Relaxed point defects in InBO3 (R-3c)

Each is one defect in a periodic cell, named by the atoms that it adds and removes. Nearby atoms may have rearranged, and its site needn't be the most stable one. Unless it was free, the lattice is the bulk crystal's, which may come from another functional.

Co in place of one B atom (B15CoIn16O48, charge +2, atomic moments summing to 1.9 μB), loosely relaxed in r2SCAN:
80
Lattice="-4.8409 -8.3846 0 -9.6817 0 0 -4.8409 -2.7949 -10.3409" pbc="T T T"
In -12.092 -6.97 -10.329
In -7.268 -6.983 -10.334
In -9.669 -2.807 -10.319
In -4.844 -2.798 -10.335
O -13.462 -9.79 -9.071
O -16.269 -8.595 -9.077
O -13.825 -6.776 -9.077
O -8.995 -6.783 -9.069
B -14.517 -5.586 -9.061
O -11.048 -5.573 -9.06
O -13.828 -4.396 -9.072
B -16.944 -9.792 -9.041
B -12.089 -9.781 -9.035
O -8.641 -9.809 -9.007
O -11.413 -8.581 -9.029
B -9.67 -5.579 -9.049
O -6.211 -5.596 -9.038
O -8.964 -4.397 -9.048
O -11.405 -2.593 -9.028
O -6.542 -2.581 -9.001
In -14.521 -8.386 -7.841
In -9.68 -8.374 -7.801
In -12.127 -4.197 -7.788
In -7.218 -4.197 -7.755
O -15.136 -9.973 -6.49
O -7.996 -8.198 -6.474
O -12.832 -8.137 -6.489
O -15.602 -7.069 -6.494
B -12.086 -6.975 -6.489
O -10.714 -7.016 -6.46
B -7.299 -7.007 -6.494
O -12.763 -5.778 -6.473
O -7.956 -5.802 -6.47
O -10.389 -3.982 -6.469
B -9.664 -2.817 -6.494
O -8.284 -2.828 -6.465
O -10.51 -9.952 -6.356
O -5.454 -4.159 -6.41
O -13.041 -2.712 -6.362
Co -4.85 -2.775 -5.491
In -16.758 -9.653 -5.165
In -12.326 -9.695 -5.157
In -14.508 -5.798 -5.194
In -9.689 -5.584 -5.173
O -3.871 -4.026 -4.127
O -6.412 -3.023 -4.144
O -4.235 -1.312 -4.12
B -9.738 -8.428 -3.981
B -7.189 -4.221 -3.994
B -12.121 -4.11 -3.984
O -11.1 -8.414 -3.893
O -9.005 -7.273 -3.913
O -6.532 -5.411 -3.891
O -11.503 -5.332 -3.92
O -8.557 -4.152 -3.917
O -11.413 -2.951 -3.888
B -14.531 -8.373 -3.765
O -6.218 -8.308 -3.807
O -13.784 -7.223 -3.819
O -9.067 -1.212 -3.8
In -12.056 -6.964 -2.546
In -7.305 -6.952 -2.54
In -9.688 -2.846 -2.54
In -4.844 -2.789 -2.466
O -7.901 -2.599 -1.359
O -12.792 -8.578 -1.286
O -7.978 -8.616 -1.344
O -10.341 -6.797 -1.29
O -5.536 -6.784 -1.273
B -9.681 -5.592 -1.278
O -8.307 -5.556 -1.29
B -4.849 -5.597 -1.311
O -13.157 -5.548 -1.349
O -10.396 -4.417 -1.295
O -5.561 -4.408 -1.326
O -3.086 -2.608 -1.323
O -10.721 -1.402 -1.282
B -7.263 -1.38 -1.314
O -5.879 -1.357 -1.323
B -2.41 -1.4 -1.31

Co in place of one B atom (B15CoIn16O48, charge +4, atomic moments summing to 1.8 μB), loosely relaxed in r2SCAN:
80
Lattice="-4.8409 -8.3846 0 -9.6817 0 0 -4.8409 -2.7949 -10.3409" pbc="T T T"
In -4.842 -2.795 -10.317
O -13.463 -9.785 -9.085
O -16.27 -8.597 -9.07
O -13.837 -6.764 -9.074
O -8.996 -6.782 -9.087
O -11.058 -5.586 -9.089
B -9.682 -5.591 -9.085
O -8.996 -4.399 -9.084
B -16.94 -9.795 -9.03
B -12.089 -9.777 -9.028
O -8.638 -9.815 -8.98
O -11.419 -8.576 -9.02
B -14.534 -5.585 -9.028
O -6.229 -5.593 -9.039
O -13.871 -4.375 -8.962
O -11.401 -2.593 -9.032
O -6.542 -2.574 -8.973
In -14.524 -8.382 -7.836
In -9.676 -8.352 -7.792
In -12.078 -4.209 -7.793
In -7.291 -4.204 -7.794
O -15.14 -9.976 -6.49
O -7.983 -8.186 -6.474
O -12.838 -8.127 -6.488
O -15.59 -7.054 -6.487
B -12.096 -6.964 -6.489
O -10.723 -6.998 -6.464
B -7.287 -6.993 -6.493
O -12.779 -5.763 -6.47
O -7.948 -5.789 -6.471
O -10.376 -3.991 -6.474
B -9.663 -2.816 -6.493
O -8.282 -2.826 -6.469
O -10.51 -9.956 -6.375
O -5.486 -4.126 -6.371
O -13.043 -2.686 -6.37
Co -4.839 -2.795 -5.506
In -12.34 -9.691 -5.157
In -16.739 -9.618 -5.157
In -14.482 -5.845 -5.156
In -9.681 -5.59 -5.166
O -3.872 -4.028 -4.17
O -6.392 -3.016 -4.168
O -4.25 -1.34 -4.168
B -9.745 -8.441 -4.006
B -7.178 -4.221 -4.006
B -12.116 -4.106 -4.009
O -11.102 -8.423 -3.907
O -8.996 -7.299 -3.922
O -6.518 -5.408 -3.911
O -11.504 -5.328 -3.924
O -8.541 -4.145 -3.915
O -11.418 -2.943 -3.914
O -6.206 -8.308 -3.78
O -13.769 -7.238 -3.78
O -9.062 -1.224 -3.78
B -14.52 -8.385 -3.732
In -12.04 -6.974 -2.546
In -7.301 -6.946 -2.542
In -9.7 -2.853 -2.543
In -4.836 -2.794 -2.476
O -12.782 -8.576 -1.254
O -7.965 -8.616 -1.343
O -10.339 -6.793 -1.301
O -5.541 -6.784 -1.259
O -13.158 -5.565 -1.335
B -9.681 -5.589 -1.284
O -8.307 -5.566 -1.288
B -4.851 -5.6 -1.305
O -10.389 -4.415 -1.297
O -5.559 -4.41 -1.338
O -7.914 -2.593 -1.346
O -3.075 -2.611 -1.343
O -10.714 -1.41 -1.253
B -7.264 -1.382 -1.304
O -5.879 -1.368 -1.33
B -2.405 -1.401 -1.307
In -9.673 -8.385 -0.01
In -12.103 -4.196 -0.009
In -7.264 -4.188 -0.004

Co in place of one B atom (B15CoIn16O48, charge -2, atomic moments summing to 2 μB), loosely relaxed in r2SCAN:
80
Lattice="-4.8409 -8.3846 0 -9.6817 0 0 -4.8409 -2.7949 -10.3409" pbc="T T T"
In -9.689 -2.807 -10.337
B -16.927 -9.781 -9.086
O -13.473 -9.772 -9.064
B -12.097 -9.784 -9.066
O -8.62 -9.748 -9.121
O -16.208 -8.604 -9.113
O -11.393 -8.6 -9.069
O -13.83 -6.798 -9.077
O -9.029 -6.786 -9.084
B -14.526 -5.602 -9.092
O -11.082 -5.554 -9.08
B -9.708 -5.585 -9.061
O -6.22 -5.619 -9.116
O -13.839 -4.413 -9.104
O -11.409 -2.591 -9.068
O -6.578 -2.595 -9.064
O -8.997 -4.404 -9.043
In -7.26 -4.234 -7.765
In -14.51 -8.385 -7.742
In -9.652 -8.368 -7.725
In -12.141 -4.166 -7.72
O -10.761 -6.821 -6.658
O -7.78 -8.235 -6.64
O -12.739 -8.189 -6.5
O -15.505 -6.966 -6.485
B -12.117 -6.957 -6.536
B -7.197 -7.012 -6.531
O -7.963 -5.867 -6.519
O -12.858 -5.804 -6.496
O -5.661 -4.107 -6.501
O -10.321 -3.985 -6.477
B -9.651 -2.789 -6.468
O -8.278 -2.796 -6.473
O -15.153 -9.971 -6.449
O -12.95 -2.829 -6.398
Co -5.128 -2.357 -6.313
O -10.017 -9.048 -5.655
In -9.682 -5.611 -5.226
In -4.862 -5.513 -5.19
In -12.109 -1.436 -5.166
In -7.277 -1.41 -5.105
B -9.737 -8.56 -4.202
O -9.034 -7.278 -4.089
B -14.535 -8.373 -3.893
O -6.227 -8.391 -3.908
O -13.843 -7.19 -3.911
O -11.42 -5.423 -3.913
O -6.609 -5.445 -3.852
B -12.098 -4.221 -3.86
O -8.665 -4.238 -3.871
O -9.016 -1.193 -3.862
B -7.285 -4.248 -3.821
O -3.792 -4.225 -3.81
O -11.396 -3.041 -3.822
O -11.094 -8.526 -3.678
O -6.623 -3.055 -3.735
O -4.007 -1.199 -3.666
In -7.393 -7.078 -2.668
In -12.086 -7.033 -2.616
In -9.678 -2.81 -2.586
In -4.838 -2.776 -2.566
O -12.797 -8.608 -1.274
O -10.357 -6.799 -1.303
O -5.57 -6.811 -1.348
O -13.16 -5.639 -1.326
B -9.68 -5.605 -1.302
O -8.303 -5.604 -1.325
B -4.863 -5.633 -1.334
O -10.378 -4.42 -1.3
O -5.52 -4.421 -1.294
O -7.975 -2.607 -1.276
O -10.728 -1.404 -1.312
B -7.273 -1.418 -1.257
B -2.42 -1.408 -1.266
O -7.932 -8.587 -1.22
O -3.113 -2.594 -1.241
O -5.903 -1.451 -1.201
In -4.852 -8.375 -0.012
In -7.244 -4.203 -0.008
In -2.449 -4.227 -0.016

Co in place of one B atom (B15CoIn16O48, charge -4), loosely relaxed in r2SCAN:
80
Lattice="-4.8409 -8.3846 0 -9.6817 0 0 -4.8409 -2.7949 -10.3409" pbc="T T T"
In -12.186 -6.88 -10.308
In -7.212 -6.925 -10.261
In -9.661 -2.781 -10.279
O -13.63 -4.517 -9.657
O -11.498 -10.893 -9.355
B -12.121 -9.711 -9.157
O -6.192 -5.498 -9.163
B -16.943 -9.79 -9.051
O -8.638 -9.796 -9.09
O -11.431 -8.522 -9.085
O -11.412 -2.592 -9.082
O -13.504 -9.721 -9.036
O -16.266 -8.591 -9.022
O -13.83 -6.799 -9.012
O -8.985 -6.8 -8.985
O -11.04 -5.595 -8.977
B -9.659 -5.602 -8.979
O -8.975 -4.406 -9.001
B -14.448 -5.445 -8.871
In -9.721 -8.513 -7.715
In -14.53 -8.315 -7.701
In -12.178 -4.225 -7.741
In -7.2 -4.16 -7.65
O -14.185 -4.981 -7.511
Co -5.111 -3.36 -6.746
O -15.295 -9.938 -6.494
O -8.003 -8.209 -6.45
O -10.394 -3.966 -6.459
O -13.003 -2.807 -6.493
O -10.478 -9.966 -6.419
O -12.813 -8.124 -6.416
O -10.649 -7.086 -6.416
O -15.64 -7.02 -6.389
B -7.328 -7.013 -6.398
O -8.033 -5.842 -6.362
B -9.762 -2.741 -6.436
O -8.417 -2.708 -6.368
B -12.024 -7.003 -6.275
O -12.482 -5.79 -5.943
In -4.869 -5.386 -5.285
In -12.098 -9.786 -5.191
In -9.765 -5.566 -5.174
In -2.532 -1.44 -5.205
O -6.274 -8.382 -3.909
B -14.573 -8.331 -3.91
O -13.922 -7.124 -3.868
O -8.663 -4.175 -3.88
O -6.589 -2.997 -3.859
O -9.021 -1.133 -3.909
O -11.102 -8.353 -3.816
B -9.726 -8.359 -3.828
O -9.035 -7.172 -3.84
O -6.596 -5.361 -3.771
B -7.286 -4.184 -3.844
O -11.407 -2.958 -3.841
O -4.198 -1.168 -3.805
O -11.307 -5.308 -3.657
B -12.07 -4.158 -3.729
O -3.742 -4.218 -3.636
In -7.26 -6.979 -2.591
In -12.179 -6.93 -2.589
In -4.88 -2.797 -2.559
In -9.676 -2.749 -2.601
O -7.841 -2.616 -1.522
O -12.796 -8.59 -1.399
B -7.248 -1.382 -1.359
O -10.783 -1.329 -1.437
O -8.023 -8.58 -1.347
O -10.394 -6.754 -1.256
O -5.507 -6.755 -1.314
B -9.689 -5.572 -1.272
O -8.31 -5.586 -1.272
O -10.342 -4.36 -1.268
O -3.138 -2.569 -1.264
B -2.464 -1.376 -1.338
O -13.15 -5.556 -1.192
B -4.847 -5.553 -1.231
O -5.544 -4.365 -1.205
O -5.874 -1.375 -1.238
In -9.692 -0.03 -0.038

Co in place of one B atom (B15CoIn16O48, charge -3, atomic moments summing to 1.1 μB), loosely relaxed in r2SCAN:
80
Lattice="-4.8409 -8.3846 0 -9.6817 0 0 -4.8409 -2.7949 -10.3409" pbc="T T T"
In -12.196 -6.878 -10.296
In -7.221 -6.92 -10.267
In -9.668 -2.785 -10.295
O -13.637 -4.492 -9.583
O -6.645 -2.532 -9.282
B -16.939 -9.783 -9.05
O -8.636 -9.792 -9.078
B -12.12 -9.722 -9.139
O -11.434 -8.53 -9.097
O -6.211 -5.486 -9.129
O -11.406 -2.584 -9.073
O -13.502 -9.726 -9.047
O -16.264 -8.582 -9.024
O -8.986 -6.789 -8.998
O -11.044 -5.589 -8.978
B -9.664 -5.592 -8.986
O -8.975 -4.398 -9.004
O -13.825 -6.76 -8.941
B -14.47 -5.427 -8.827
In -9.715 -8.474 -7.747
In -14.526 -8.338 -7.707
In -12.183 -4.225 -7.747
In -7.215 -4.166 -7.679
O -14.279 -4.904 -7.449
Co -5.115 -3.259 -6.71
O -15.257 -9.956 -6.481
O -10.556 -9.947 -6.489
O -10.383 -3.981 -6.464
O -12.98 -2.825 -6.452
B -9.738 -2.768 -6.451
O -8.002 -8.206 -6.449
O -12.815 -8.132 -6.412
O -10.649 -7.085 -6.412
O -15.628 -7.036 -6.378
B -7.318 -7.015 -6.409
O -8.005 -5.827 -6.398
O -8.382 -2.744 -6.408
B -12.025 -7.01 -6.297
O -12.51 -5.79 -6.015
In -4.846 -5.473 -5.267
In -12.13 -9.775 -5.169
In -9.746 -5.572 -5.177
In -2.49 -1.429 -5.188
O -6.268 -8.378 -3.891
B -14.569 -8.343 -3.894
O -13.905 -7.141 -3.865
O -8.65 -4.184 -3.879
B -7.274 -4.186 -3.864
O -6.576 -3 -3.882
O -9.03 -1.151 -3.896
O -11.097 -8.355 -3.823
B -9.72 -8.362 -3.838
O -9.027 -7.172 -3.846
O -6.579 -5.369 -3.823
B -12.084 -4.169 -3.764
O -11.417 -2.968 -3.827
O -4.197 -1.173 -3.832
O -11.327 -5.321 -3.69
O -3.767 -4.22 -3.716
In -7.265 -6.97 -2.583
In -12.161 -6.937 -2.574
In -9.681 -2.767 -2.589
In -4.87 -2.798 -2.564
O -7.856 -2.615 -1.496
O -12.795 -8.59 -1.387
B -7.25 -1.385 -1.353
O -10.774 -1.34 -1.414
O -8.009 -8.577 -1.337
O -10.389 -6.757 -1.26
O -5.513 -6.755 -1.31
B -9.688 -5.574 -1.267
O -8.309 -5.577 -1.271
O -3.135 -2.57 -1.272
O -5.875 -1.379 -1.25
B -2.457 -1.376 -1.333
O -13.154 -5.548 -1.212
B -4.852 -5.549 -1.24
O -10.344 -4.363 -1.249
O -5.556 -4.365 -1.224
In -9.69 -0.022 -0.039

Co in place of one B atom (B15CoIn16O48, charge -1, atomic moments summing to 2.9 μB), loosely relaxed in r2SCAN:
80
Lattice="-4.8409 -8.3846 0 -9.6817 0 0 -4.8409 -2.7949 -10.3409" pbc="T T T"
O -13.455 -9.78 -9.059
O -16.265 -8.61 -9.061
O -11.404 -8.578 -9.101
O -13.844 -6.759 -9.061
O -8.98 -6.774 -9.093
O -11.055 -5.604 -9.093
B -9.681 -5.591 -9.11
O -6.233 -5.591 -9.1
O -9.006 -4.394 -9.095
O -11.403 -2.602 -9.1
B -16.949 -9.807 -9.037
B -12.076 -9.775 -9.037
O -8.655 -9.823 -8.983
B -14.542 -5.569 -9.035
O -13.866 -4.356 -8.98
O -6.527 -2.585 -8.986
In -14.517 -8.383 -7.742
In -9.716 -8.256 -7.725
In -7.356 -4.287 -7.728
In -11.971 -4.231 -7.722
Co -4.84 -2.803 -7.269
O -15.161 -9.978 -6.463
O -7.933 -8.252 -6.493
O -12.818 -8.143 -6.458
B -7.269 -7.057 -6.462
O -15.583 -7.034 -6.461
B -12.155 -6.947 -6.463
O -10.78 -6.86 -6.476
O -8.036 -5.912 -6.474
O -12.86 -5.775 -6.495
O -10.223 -4.002 -6.473
B -9.614 -2.767 -6.463
O -8.248 -2.742 -6.497
O -10.41 -9.662 -6.427
O -5.801 -4.186 -6.415
O -12.837 -2.936 -6.418
In -12.033 -9.778 -5.201
In -4.871 -5.533 -5.201
In -12.13 -1.462 -5.2
In -9.686 -5.59 -5.144
B -14.522 -8.386 -3.912
B -9.679 -8.392 -3.857
O -6.218 -8.424 -3.892
O -13.868 -7.172 -3.894
O -8.984 -7.199 -3.882
O -11.42 -5.39 -3.881
B -12.108 -4.192 -3.856
O -8.636 -4.185 -3.881
B -7.256 -4.188 -3.857
O -8.956 -1.175 -3.893
O -11.052 -8.381 -3.827
O -6.579 -5.384 -3.828
O -3.798 -4.217 -3.811
O -11.411 -3.009 -3.827
O -6.591 -2.987 -3.814
O -4.132 -1.185 -3.816
In -12.132 -6.985 -2.618
In -7.244 -7.014 -2.614
In -9.668 -2.768 -2.621
In -4.837 -2.799 -2.593
O -12.789 -8.584 -1.298
O -7.926 -8.581 -1.271
O -10.382 -6.774 -1.321
O -5.532 -6.784 -1.298
O -13.147 -5.614 -1.268
B -9.68 -5.592 -1.327
O -8.305 -5.606 -1.324
B -4.844 -5.589 -1.286
O -10.353 -4.391 -1.323
O -5.524 -4.396 -1.278
O -7.968 -2.577 -1.265
O -3.109 -2.585 -1.278
O -10.718 -1.401 -1.299
B -7.259 -1.395 -1.286
O -5.886 -1.403 -1.281
B -2.416 -1.402 -1.286
In -14.522 -8.384 -0.04
In -9.675 -8.349 -0.026
In -12.071 -4.21 -0.03
In -7.29 -4.213 -0.023

Co in place of one B atom (B15CoIn16O48, charge +1, atomic moments summing to 1 μB), loosely relaxed in r2SCAN:
80
Lattice="-4.8409 -8.3846 0 -9.6817 0 0 -4.8409 -2.7949 -10.3409" pbc="T T T"
In -12.086 -6.964 -10.315
In -7.288 -6.982 -10.318
In -14.522 -2.798 -10.337
In -9.67 -2.82 -10.318
B -16.945 -9.782 -9.064
O -13.47 -9.786 -9.077
B -12.094 -9.783 -9.056
O -8.638 -9.777 -9.078
O -16.258 -8.589 -9.076
O -13.829 -6.777 -9.074
B -14.52 -5.585 -9.061
O -13.83 -4.397 -9.074
O -6.563 -2.589 -9.055
O -11.413 -8.588 -9.04
O -9.018 -6.797 -9.038
O -11.061 -5.556 -9.031
B -9.682 -5.585 -9.021
O -6.214 -5.592 -9.041
O -8.964 -4.407 -9.037
O -11.411 -2.586 -9.045
In -14.52 -8.384 -7.824
In -9.684 -8.446 -7.744
In -7.2 -4.178 -7.738
In -12.155 -4.148 -7.732
O -15.132 -9.973 -6.496
O -7.977 -8.18 -6.471
O -12.836 -8.126 -6.495
O -15.589 -7.053 -6.496
B -12.091 -6.964 -6.491
O -10.72 -7.006 -6.462
B -7.287 -6.994 -6.491
O -12.768 -5.77 -6.469
O -7.942 -5.79 -6.462
O -10.374 -3.982 -6.465
B -9.657 -2.816 -6.493
O -8.284 -2.823 -6.474
O -10.526 -9.926 -6.378
O -5.489 -4.156 -6.391
O -13.01 -2.667 -6.403
Co -4.833 -2.796 -5.492
In -16.786 -9.692 -5.203
In -12.28 -9.695 -5.193
In -14.504 -5.774 -5.199
In -9.685 -5.591 -5.195
O -3.851 -4.053 -4.1
O -6.439 -3.015 -4.098
O -4.239 -1.31 -4.089
B -9.733 -8.43 -3.968
B -7.197 -4.214 -3.971
B -12.114 -4.123 -3.971
O -11.095 -8.41 -3.873
O -9 -7.271 -3.913
O -6.533 -5.405 -3.877
O -11.48 -5.342 -3.912
O -8.569 -4.168 -3.907
O -11.411 -2.959 -3.873
B -14.526 -8.387 -3.797
O -6.216 -8.335 -3.835
O -13.795 -7.224 -3.832
O -9.043 -1.217 -3.83
In -12.061 -6.97 -2.559
In -7.297 -6.959 -2.558
In -9.688 -2.842 -2.554
In -4.844 -2.799 -2.478
O -7.977 -8.617 -1.35
O -13.157 -5.551 -1.355
O -12.793 -8.587 -1.297
O -10.345 -6.796 -1.285
O -5.532 -6.786 -1.293
B -9.681 -5.591 -1.271
O -8.306 -5.564 -1.285
B -4.849 -5.597 -1.313
O -10.393 -4.413 -1.283
O -5.555 -4.405 -1.31
O -7.912 -2.602 -1.35
O -3.096 -2.607 -1.31
O -10.724 -1.4 -1.295
B -7.263 -1.388 -1.312
O -5.879 -1.375 -1.309
B -2.413 -1.404 -1.313

Co in place of one B atom (B15CoIn16O48, charge +3, atomic moments summing to 2.7 μB), loosely relaxed in r2SCAN:
80
Lattice="-4.8409 -8.3846 0 -9.6817 0 0 -4.8409 -2.7949 -10.3409" pbc="T T T"
In -4.841 -2.795 -10.318
O -13.462 -9.791 -9.073
O -16.269 -8.599 -9.077
O -13.832 -6.763 -9.074
O -8.991 -6.781 -9.083
O -11.057 -5.592 -9.081
B -9.682 -5.59 -9.082
O -8.996 -4.398 -9.088
B -16.937 -9.797 -9.025
B -12.09 -9.771 -9.025
O -8.636 -9.828 -8.962
O -11.418 -8.571 -9.023
B -14.538 -5.586 -9.023
O -6.231 -5.602 -9.024
O -13.875 -4.374 -8.96
O -11.393 -2.595 -9.025
O -6.533 -2.568 -8.968
In -14.522 -8.384 -7.854
In -9.676 -8.355 -7.805
In -12.075 -4.209 -7.806
In -7.292 -4.203 -7.809
O -15.131 -9.973 -6.485
O -7.988 -8.182 -6.469
O -12.845 -8.119 -6.482
O -15.589 -7.062 -6.486
B -12.094 -6.962 -6.488
O -10.721 -7.001 -6.462
B -7.285 -6.993 -6.492
O -12.771 -5.757 -6.467
O -7.942 -5.786 -6.468
O -10.376 -3.989 -6.468
B -9.66 -2.817 -6.491
O -8.279 -2.83 -6.469
O -10.513 -9.953 -6.371
O -5.48 -4.127 -6.376
O -13.042 -2.683 -6.373
Co -4.839 -2.795 -5.505
In -12.341 -9.687 -5.161
In -16.741 -9.617 -5.161
In -14.482 -5.847 -5.163
In -9.679 -5.59 -5.167
O -3.876 -4.027 -4.168
O -6.391 -3.015 -4.169
O -4.253 -1.342 -4.164
B -9.745 -8.441 -4.004
B -7.178 -4.219 -4.006
B -12.12 -4.107 -4.008
O -11.102 -8.419 -3.909
O -8.995 -7.3 -3.923
O -6.52 -5.408 -3.916
O -11.507 -5.328 -3.925
O -8.541 -4.142 -3.918
O -11.419 -2.945 -3.916
O -6.207 -8.305 -3.785
O -13.767 -7.24 -3.787
O -9.064 -1.225 -3.787
B -14.521 -8.385 -3.737
In -12.045 -6.974 -2.527
In -7.299 -6.948 -2.528
In -9.697 -2.849 -2.526
In -4.839 -2.793 -2.457
O -12.79 -8.578 -1.26
O -7.973 -8.622 -1.348
O -10.336 -6.796 -1.304
O -5.54 -6.787 -1.258
O -13.161 -5.556 -1.346
B -9.68 -5.591 -1.29
O -8.308 -5.557 -1.304
B -4.853 -5.602 -1.308
O -10.396 -4.419 -1.303
O -5.568 -4.414 -1.343
O -7.914 -2.595 -1.342
O -3.073 -2.616 -1.341
O -10.714 -1.405 -1.262
B -7.265 -1.383 -1.307
O -5.881 -1.358 -1.341
B -2.404 -1.404 -1.309
In -9.674 -8.381 -0.005
In -12.102 -4.2 -0.004
In -7.266 -4.189 -0.003

Cr in place of one In atom (B16CrIn15O48, charge +3, atomic moments summing to 1.8 μB), loosely relaxed in r2SCAN:
80
Lattice="-4.8409 -8.3846 0 -9.6817 0 0 -4.8409 -2.7949 -10.3409" pbc="T T T"
In -14.527 -11.173 -10.335
Cr -9.684 -11.17 -10.338
In -12.102 -6.976 -10.336
In -7.267 -6.977 -10.335
O -8.709 -9.927 -9.24
O -13.95 -4.232 -9.239
O -6.446 -2.583 -9.218
B -16.975 -9.847 -9.132
B -12.031 -9.774 -9.114
O -16.347 -8.63 -9.051
O -11.378 -8.572 -9.07
O -9.002 -6.782 -9.065
O -11.068 -5.574 -9.054
B -14.569 -5.515 -9.13
O -6.248 -5.547 -9.073
O -8.99 -4.389 -9.061
O -11.423 -2.622 -9.052
O -13.406 -9.816 -9.041
O -13.828 -6.66 -9.035
B -9.687 -5.58 -9.048
In -14.527 -8.381 -7.778
In -9.68 -8.367 -7.761
In -7.28 -4.165 -7.764
In -12.087 -4.196 -7.746
O -15.201 -9.967 -6.458
O -10.395 -9.989 -6.523
O -12.804 -8.158 -6.465
O -7.958 -8.18 -6.482
O -15.572 -6.992 -6.464
B -12.111 -6.969 -6.462
O -10.735 -6.977 -6.456
B -7.27 -6.981 -6.475
O -12.797 -5.77 -6.463
O -7.951 -5.787 -6.47
O -10.363 -3.972 -6.457
O -5.506 -3.994 -6.532
O -13.146 -2.761 -6.525
B -9.678 -2.778 -6.459
O -8.295 -2.783 -6.459
B -4.844 -2.785 -6.515
In -12.105 -9.772 -5.166
In -7.264 -9.773 -5.166
In -9.685 -5.581 -5.167
In -4.843 -5.581 -5.166
O -11.073 -8.378 -3.875
B -9.691 -8.383 -3.875
O -9.006 -7.189 -3.877
O -11.419 -5.375 -3.864
O -6.573 -5.391 -3.872
B -12.099 -4.181 -3.86
O -8.635 -4.184 -3.878
B -7.258 -4.191 -3.872
O -3.797 -4.169 -3.87
O -11.411 -2.982 -3.851
O -6.565 -3.003 -3.871
O -4.168 -1.194 -3.876
B -14.525 -8.377 -3.82
O -6.223 -8.4 -3.811
O -13.864 -7.167 -3.803
O -8.975 -1.173 -3.812
In -12.092 -6.998 -2.573
In -7.279 -6.967 -2.591
In -9.689 -2.791 -2.575
In -4.844 -2.78 -2.556
O -7.947 -8.538 -1.282
O -10.378 -6.772 -1.273
O -13.121 -5.615 -1.261
B -9.683 -5.58 -1.286
O -8.302 -5.587 -1.28
O -5.542 -4.502 -1.301
O -10.367 -4.379 -1.268
O -7.992 -2.588 -1.264
O -3.022 -2.53 -1.283
O -5.963 -1.344 -1.295
B -4.8 -5.646 -1.205
B -7.338 -1.387 -1.22
B -2.395 -1.313 -1.202
O -12.922 -8.577 -1.117
O -5.42 -6.929 -1.096
O -10.661 -1.233 -1.094

Cr in place of one In atom (B16CrIn15O48, charge +1, atomic moments summing to 1.8 μB), relaxed in r2SCAN:
80
Lattice="-4.8409 -8.3846 0 -9.6817 0 0 -4.8409 -2.7949 -10.3409" pbc="T T T"
In -14.524 -11.17 -10.336
Cr -9.686 -11.171 -10.337
In -12.106 -6.978 -10.337
In -7.265 -6.976 -10.335
O -8.703 -9.886 -9.201
O -13.909 -4.27 -9.207
O -6.446 -2.579 -9.203
B -16.984 -9.835 -9.112
B -12.032 -9.774 -9.112
O -11.387 -8.568 -9.058
O -9.002 -6.779 -9.062
O -11.065 -5.571 -9.06
O -6.247 -5.559 -9.053
B -14.564 -5.513 -9.114
O -8.989 -4.388 -9.061
O -11.42 -2.612 -9.055
O -13.408 -9.816 -9.043
O -16.332 -8.622 -9.046
O -13.837 -6.683 -9.047
B -9.685 -5.579 -9.049
In -14.524 -8.375 -7.768
In -9.673 -8.376 -7.761
In -12.109 -4.192 -7.758
In -7.269 -4.172 -7.761
O -15.204 -9.973 -6.46
O -10.394 -9.989 -6.512
O -12.804 -8.164 -6.459
O -7.957 -8.179 -6.473
O -15.57 -6.99 -6.462
B -12.106 -6.976 -6.469
O -10.73 -6.978 -6.472
B -7.266 -6.981 -6.469
O -12.799 -5.777 -6.475
O -7.952 -5.786 -6.469
O -10.371 -3.978 -6.466
O -5.512 -3.991 -6.512
O -13.148 -2.763 -6.513
B -9.681 -2.787 -6.468
O -8.298 -2.786 -6.474
B -4.843 -2.786 -6.502
In -12.107 -9.772 -5.168
In -7.264 -9.772 -5.167
In -9.684 -5.582 -5.168
In -4.843 -5.582 -5.168
O -11.071 -8.376 -3.861
B -9.688 -8.374 -3.867
O -8.998 -7.184 -3.868
O -11.416 -5.374 -3.866
O -6.57 -5.384 -3.86
B -12.103 -4.18 -3.866
O -8.64 -4.183 -3.863
B -7.264 -4.185 -3.865
O -3.8 -4.171 -3.873
O -11.411 -2.983 -3.862
O -6.566 -2.997 -3.876
O -4.166 -1.189 -3.874
B -14.526 -8.375 -3.832
O -6.222 -8.397 -3.821
O -13.858 -7.17 -3.822
O -8.976 -1.173 -3.822
In -12.101 -6.99 -2.576
In -7.261 -6.971 -2.575
In -9.696 -2.782 -2.572
In -4.843 -2.786 -2.566
O -7.95 -8.549 -1.278
O -10.382 -6.772 -1.273
O -13.122 -5.601 -1.281
B -9.684 -5.582 -1.286
O -8.305 -5.589 -1.275
O -5.532 -4.477 -1.288
O -10.369 -4.383 -1.273
O -7.982 -2.592 -1.276
O -3.037 -2.539 -1.288
O -5.962 -1.343 -1.291
B -4.806 -5.647 -1.22
B -7.338 -1.386 -1.222
B -2.385 -1.326 -1.222
O -12.923 -8.58 -1.13
O -5.46 -6.89 -1.126
O -10.666 -1.276 -1.133
